Relaxed structures: W2CoAl3

In W2CoAl3, every Co atom was replaced by Ni, Ru or Rh. Each began in the structure of W2CoAl3, and the atoms and the lattice relaxed within its symmetry.

W2NiAl3 (R-3m), relaxed in PBEsol (GPAW):
{"group": "R-3m", "cell": {"a": 4.987, "c": 11.339}, "sites": [["Al", "9d", 0, 0.5, 0.5], ["Ni", "3a", 0, 0, 0], ["W", "6c", 0, 0, 0.3786]]}

W2RhAl3 (R-3m), relaxed in PBEsol (GPAW):
{"group": "R-3m", "cell": {"a": 5.059, "c": 11.613}, "sites": [["Al", "9d", 0, 0.5, 0.5], ["Rh", "3a", 0, 0, 0], ["W", "6c", 0, 0, 0.3833]]}
